Relaxed surfaces of Mo5B3 (I4/mcm)

Miller indices refer to the conventional cell with roughly a = 5.9 Å, c = 10.9 Å. A slab's termination, or an adsorbate's site, needn't be the most stable one. Unless it was free, the lattice is the bulk crystal's, which may come from another functional.

A (001) slab with H added as an adsorbate (24 B, 1 H and 40 Mo atoms), relaxed in r2SCAN with the first 42 atoms held:
65
Lattice="8.3184 0 0 0 8.3184 0 0 0 25.4426" pbc="T T F"
B 0 0 6.494
B 4.159 0 6.494
Mo 2.08 0.582 7.172
Mo 4.739 2.006 7.246
Mo 7.738 2.006 7.246
Mo 0.58 6.312 7.246
Mo 3.579 6.312 7.246
Mo 6.239 7.736 7.172
Mo 2.08 3.538 7.284
Mo 6.239 4.78 7.284
B 6.239 1.14 8.698
B 1.138 2.085 8.707
B 3.021 2.085 8.707
B 6.239 3.028 8.703
Mo 0 4.159 8.719
Mo 4.159 4.159 8.719
B 2.08 5.29 8.703
B 5.297 6.233 8.707
B 7.18 6.233 8.707
B 2.08 7.178 8.698
Mo 0 0 8.816
Mo 4.159 0 8.816
Mo 2.08 0.674 10.334
Mo 4.846 2.111 10.348
Mo 7.631 2.111 10.348
Mo 2.08 3.47 10.346
Mo 6.239 4.848 10.346
Mo 0.687 6.207 10.348
Mo 3.472 6.207 10.348
Mo 6.239 7.644 10.334
B 0 0 11.446
B 4.159 0 11.446
B 0 4.159 11.497
B 4.159 4.159 11.497
Mo 6.239 0.689 12.596
Mo 0.687 2.048 12.594
Mo 3.472 2.048 12.594
Mo 6.239 3.485 12.609
Mo 2.08 4.834 12.609
Mo 4.846 6.271 12.594
Mo 7.631 6.271 12.594
Mo 2.08 7.629 12.596
Mo 0.001 4.15 14.12
Mo 4.158 4.15 14.12
Mo 0.003 0.001 14.221
Mo 4.156 0.001 14.22
B 2.08 1.134 14.236
B 5.297 2.07 14.235
B 7.181 2.069 14.235
B 2.079 3.019 14.245
B 1.135 6.241 14.232
B 3.025 6.241 14.233
B 6.239 7.186 14.192
B 6.239 5.294 14.25
Mo 6.239 0.586 15.682
Mo 0.582 2.153 15.698
Mo 3.578 2.153 15.698
Mo 4.756 6.185 15.716
Mo 7.722 6.186 15.716
Mo 2.08 7.703 15.653
Mo 6.239 3.554 15.757
Mo 2.079 4.753 15.758
B 0.002 4.161 16.434
B 4.156 4.161 16.433
H 6.239 7.145 16.717

A (001) slab with H added as an adsorbate (24 B, 1 H and 40 Mo atoms), relaxed in r2SCAN with the first 42 atoms held:
65
Lattice="8.3184 0 0 0 8.3184 0 0 0 25.4426" pbc="T T F"
B 0 0 6.494
B 4.159 0 6.494
Mo 2.08 0.582 7.172
Mo 4.739 2.006 7.246
Mo 7.738 2.006 7.246
Mo 0.58 6.312 7.246
Mo 3.579 6.312 7.246
Mo 6.239 7.736 7.172
Mo 2.08 3.538 7.284
Mo 6.239 4.78 7.284
B 6.239 1.14 8.698
B 1.138 2.085 8.707
B 3.021 2.085 8.707
B 6.239 3.028 8.703
Mo 0 4.159 8.719
Mo 4.159 4.159 8.719
B 2.08 5.29 8.703
B 5.297 6.233 8.707
B 7.18 6.233 8.707
B 2.08 7.178 8.698
Mo 0 0 8.816
Mo 4.159 0 8.816
Mo 2.08 0.674 10.334
Mo 4.846 2.111 10.348
Mo 7.631 2.111 10.348
Mo 2.08 3.47 10.346
Mo 6.239 4.848 10.346
Mo 0.687 6.207 10.348
Mo 3.472 6.207 10.348
Mo 6.239 7.644 10.334
B 0 0 11.446
B 4.159 0 11.446
B 0 4.159 11.497
B 4.159 4.159 11.497
Mo 6.239 0.689 12.596
Mo 0.687 2.048 12.594
Mo 3.472 2.048 12.594
Mo 6.239 3.485 12.609
Mo 2.08 4.834 12.609
Mo 4.846 6.271 12.594
Mo 7.631 6.271 12.594
Mo 2.08 7.629 12.596
Mo 0 4.159 14.126
Mo 4.159 4.159 14.124
Mo 0 0 14.191
Mo 4.159 0 14.217
B 2.081 1.132 14.239
B 5.294 2.078 14.227
B 7.181 2.077 14.234
B 2.08 3.017 14.245
B 6.238 5.302 14.245
B 1.137 6.241 14.234
B 3.024 6.241 14.227
B 6.238 7.186 14.239
Mo 6.23 0.628 15.659
Mo 3.583 2.148 15.693
Mo 0.58 2.152 15.71
Mo 4.735 6.17 15.693
Mo 7.738 6.166 15.71
Mo 2.089 7.691 15.659
Mo 6.24 3.583 15.766
Mo 2.078 4.735 15.766
H 0 0 16.136
B 0 4.159 16.446
B 4.159 4.159 16.445

A (001) slab with H added as an adsorbate (24 B, 1 H and 40 Mo atoms), relaxed in r2SCAN with the first 42 atoms held:
65
Lattice="8.3184 0 0 0 8.3184 0 0 0 25.4426" pbc="T T F"
B 0 0 6.494
B 4.159 0 6.494
Mo 2.08 0.582 7.172
Mo 4.739 2.006 7.246
Mo 7.738 2.006 7.246
Mo 0.58 6.312 7.246
Mo 3.579 6.312 7.246
Mo 6.239 7.736 7.172
Mo 2.08 3.538 7.284
Mo 6.239 4.78 7.284
B 6.239 1.14 8.698
B 1.138 2.085 8.707
B 3.021 2.085 8.707
B 6.239 3.028 8.703
Mo 0 4.159 8.719
Mo 4.159 4.159 8.719
B 2.08 5.29 8.703
B 5.297 6.233 8.707
B 7.18 6.233 8.707
B 2.08 7.178 8.698
Mo 0 0 8.816
Mo 4.159 0 8.816
Mo 2.08 0.674 10.334
Mo 4.846 2.111 10.348
Mo 7.631 2.111 10.348
Mo 2.08 3.47 10.346
Mo 6.239 4.848 10.346
Mo 0.687 6.207 10.348
Mo 3.472 6.207 10.348
Mo 6.239 7.644 10.334
B 0 0 11.446
B 4.159 0 11.446
B 0 4.159 11.497
B 4.159 4.159 11.497
Mo 6.239 0.689 12.596
Mo 0.687 2.048 12.594
Mo 3.472 2.048 12.594
Mo 6.239 3.485 12.609
Mo 2.08 4.834 12.609
Mo 4.846 6.271 12.594
Mo 7.631 6.271 12.594
Mo 2.08 7.629 12.596
Mo 0 4.159 14.122
Mo 0 0 14.219
Mo 4.159 0 14.203
B 2.075 1.127 14.231
B 5.299 2.075 14.228
B 7.189 2.076 14.231
B 2.083 3.014 14.242
Mo 4.159 4.159 14.203
B 6.235 5.304 14.242
B 1.13 6.243 14.231
B 3.019 6.243 14.228
B 6.244 7.192 14.231
Mo 6.244 0.626 15.65
Mo 0.591 2.145 15.693
Mo 3.573 2.095 15.68
Mo 6.273 3.572 15.749
Mo 2.045 4.746 15.749
Mo 4.745 6.224 15.68
Mo 7.727 6.173 15.693
Mo 2.075 7.692 15.65
B 0 4.159 16.444
B 4.159 4.159 16.508
H 4.159 4.159 17.721

A (001) slab (24 B and 40 Mo atoms), relaxed in HSE06+D4 with the first 42 atoms held:
64
Lattice="8.3184 0 0 0 8.3184 0 0 0 25.4426" pbc="T T F"
B 0 0 6.494
B 4.159 0 6.494
Mo 2.08 0.582 7.172
Mo 4.739 2.006 7.246
Mo 7.738 2.006 7.246
Mo 0.58 6.312 7.246
Mo 3.579 6.312 7.246
Mo 6.239 7.736 7.172
Mo 2.08 3.538 7.284
Mo 6.239 4.78 7.284
B 6.239 1.14 8.698
B 1.138 2.085 8.707
B 3.021 2.085 8.707
B 6.239 3.028 8.703
Mo 0 4.159 8.719
Mo 4.159 4.159 8.719
B 2.08 5.29 8.703
B 5.297 6.233 8.707
B 7.18 6.233 8.707
B 2.08 7.178 8.698
Mo 0 0 8.816
Mo 4.159 0 8.816
Mo 2.08 0.674 10.334
Mo 4.846 2.111 10.348
Mo 7.631 2.111 10.348
Mo 2.08 3.47 10.346
Mo 6.239 4.848 10.346
Mo 0.687 6.207 10.348
Mo 3.472 6.207 10.348
Mo 6.239 7.644 10.334
B 0 0 11.446
B 4.159 0 11.446
B 0 4.159 11.497
B 4.159 4.159 11.497
Mo 6.239 0.689 12.596
Mo 0.687 2.048 12.594
Mo 3.472 2.048 12.594
Mo 6.239 3.485 12.609
Mo 2.08 4.834 12.609
Mo 4.846 6.271 12.594
Mo 7.631 6.271 12.594
Mo 2.08 7.629 12.596
Mo 0 4.159 14.066
Mo 4.159 4.159 14.066
Mo 0 0 14.18
Mo 4.159 0 14.18
B 2.08 1.12 14.205
B 5.29 2.074 14.201
B 7.188 2.074 14.201
B 2.08 3.02 14.214
B 6.239 5.298 14.214
B 1.13 6.244 14.201
B 3.029 6.244 14.201
B 6.239 7.198 14.205
Mo 6.239 0.621 15.596
Mo 0.574 2.152 15.627
Mo 3.586 2.152 15.627
Mo 4.733 6.166 15.627
Mo 7.745 6.166 15.627
Mo 2.08 7.697 15.596
Mo 6.239 3.581 15.691
Mo 2.08 4.738 15.691
B 0 4.159 16.347
B 4.159 4.159 16.347

A (001) slab with H added as an adsorbate (24 B, 1 H and 40 Mo atoms), relaxed in HSE06+D4 with the first 42 atoms held:
65
Lattice="8.3184 0 0 0 8.3184 0 0 0 25.4426" pbc="T T F"
B 0 0 6.494
B 4.159 0 6.494
Mo 2.08 0.582 7.172
Mo 4.739 2.006 7.246
Mo 7.738 2.006 7.246
Mo 0.58 6.312 7.246
Mo 3.579 6.312 7.246
Mo 6.239 7.736 7.172
Mo 2.08 3.538 7.284
Mo 6.239 4.78 7.284
B 6.239 1.14 8.698
B 1.138 2.085 8.707
B 3.021 2.085 8.707
B 6.239 3.028 8.703
Mo 0 4.159 8.719
Mo 4.159 4.159 8.719
B 2.08 5.29 8.703
B 5.297 6.233 8.707
B 7.18 6.233 8.707
B 2.08 7.178 8.698
Mo 0 0 8.816
Mo 4.159 0 8.816
Mo 2.08 0.674 10.334
Mo 4.846 2.111 10.348
Mo 7.631 2.111 10.348
Mo 2.08 3.47 10.346
Mo 6.239 4.848 10.346
Mo 0.687 6.207 10.348
Mo 3.472 6.207 10.348
Mo 6.239 7.644 10.334
B 0 0 11.446
B 4.159 0 11.446
B 0 4.159 11.497
B 4.159 4.159 11.497
Mo 6.239 0.689 12.596
Mo 0.687 2.048 12.594
Mo 3.472 2.048 12.594
Mo 6.239 3.485 12.609
Mo 2.08 4.834 12.609
Mo 4.846 6.271 12.594
Mo 7.631 6.271 12.594
Mo 2.08 7.629 12.596
Mo 0.001 4.149 14.059
Mo 4.158 4.149 14.059
Mo 0.005 0.002 14.173
Mo 4.155 0.002 14.173
B 2.08 1.124 14.203
B 5.289 2.069 14.199
B 7.189 2.069 14.199
B 2.08 3.019 14.212
B 6.239 5.292 14.215
B 1.127 6.243 14.204
B 3.032 6.243 14.204
B 6.239 7.194 14.155
Mo 6.239 0.582 15.619
Mo 0.576 2.152 15.628
Mo 3.583 2.152 15.628
Mo 4.754 6.182 15.648
Mo 7.723 6.182 15.648
Mo 2.08 7.708 15.592
Mo 6.239 3.556 15.683
Mo 2.08 4.748 15.68
B 0.002 4.163 16.333
B 4.157 4.163 16.333
H 6.239 7.171 16.617

A (001) slab with H added as an adsorbate (24 B, 1 H and 40 Mo atoms), relaxed in HSE06+D4 with the first 42 atoms held:
65
Lattice="8.3184 0 0 0 8.3184 0 0 0 25.4426" pbc="T T F"
B 0 0 6.494
B 4.159 0 6.494
Mo 2.08 0.582 7.172
Mo 4.739 2.006 7.246
Mo 7.738 2.006 7.246
Mo 0.58 6.312 7.246
Mo 3.579 6.312 7.246
Mo 6.239 7.736 7.172
Mo 2.08 3.538 7.284
Mo 6.239 4.78 7.284
B 6.239 1.14 8.698
B 1.138 2.085 8.707
B 3.021 2.085 8.707
B 6.239 3.028 8.703
Mo 0 4.159 8.719
Mo 4.159 4.159 8.719
B 2.08 5.29 8.703
B 5.297 6.233 8.707
B 7.18 6.233 8.707
B 2.08 7.178 8.698
Mo 0 0 8.816
Mo 4.159 0 8.816
Mo 2.08 0.674 10.334
Mo 4.846 2.111 10.348
Mo 7.631 2.111 10.348
Mo 2.08 3.47 10.346
Mo 6.239 4.848 10.346
Mo 0.687 6.207 10.348
Mo 3.472 6.207 10.348
Mo 6.239 7.644 10.334
B 0 0 11.446
B 4.159 0 11.446
B 0 4.159 11.497
B 4.159 4.159 11.497
Mo 6.239 0.689 12.596
Mo 0.687 2.048 12.594
Mo 3.472 2.048 12.594
Mo 6.239 3.485 12.609
Mo 2.08 4.834 12.609
Mo 4.846 6.271 12.594
Mo 7.631 6.271 12.594
Mo 2.08 7.629 12.596
Mo 0 0 14.147
Mo 0 4.159 14.063
Mo 4.159 4.159 14.065
Mo 4.159 0 14.175
B 2.082 1.123 14.204
B 5.288 2.078 14.195
B 7.186 2.08 14.2
B 2.081 3.014 14.214
B 6.237 5.304 14.214
B 1.132 6.239 14.2
B 3.031 6.241 14.195
B 6.237 7.196 14.204
Mo 6.232 0.628 15.597
Mo 3.587 2.146 15.627
Mo 0.573 2.15 15.643
Mo 4.731 6.173 15.627
Mo 7.745 6.168 15.643
Mo 2.086 7.69 15.597
Mo 6.239 3.59 15.688
Mo 2.08 4.728 15.688
H 0 0 16.07
B 0 4.159 16.343
B 4.159 4.159 16.345
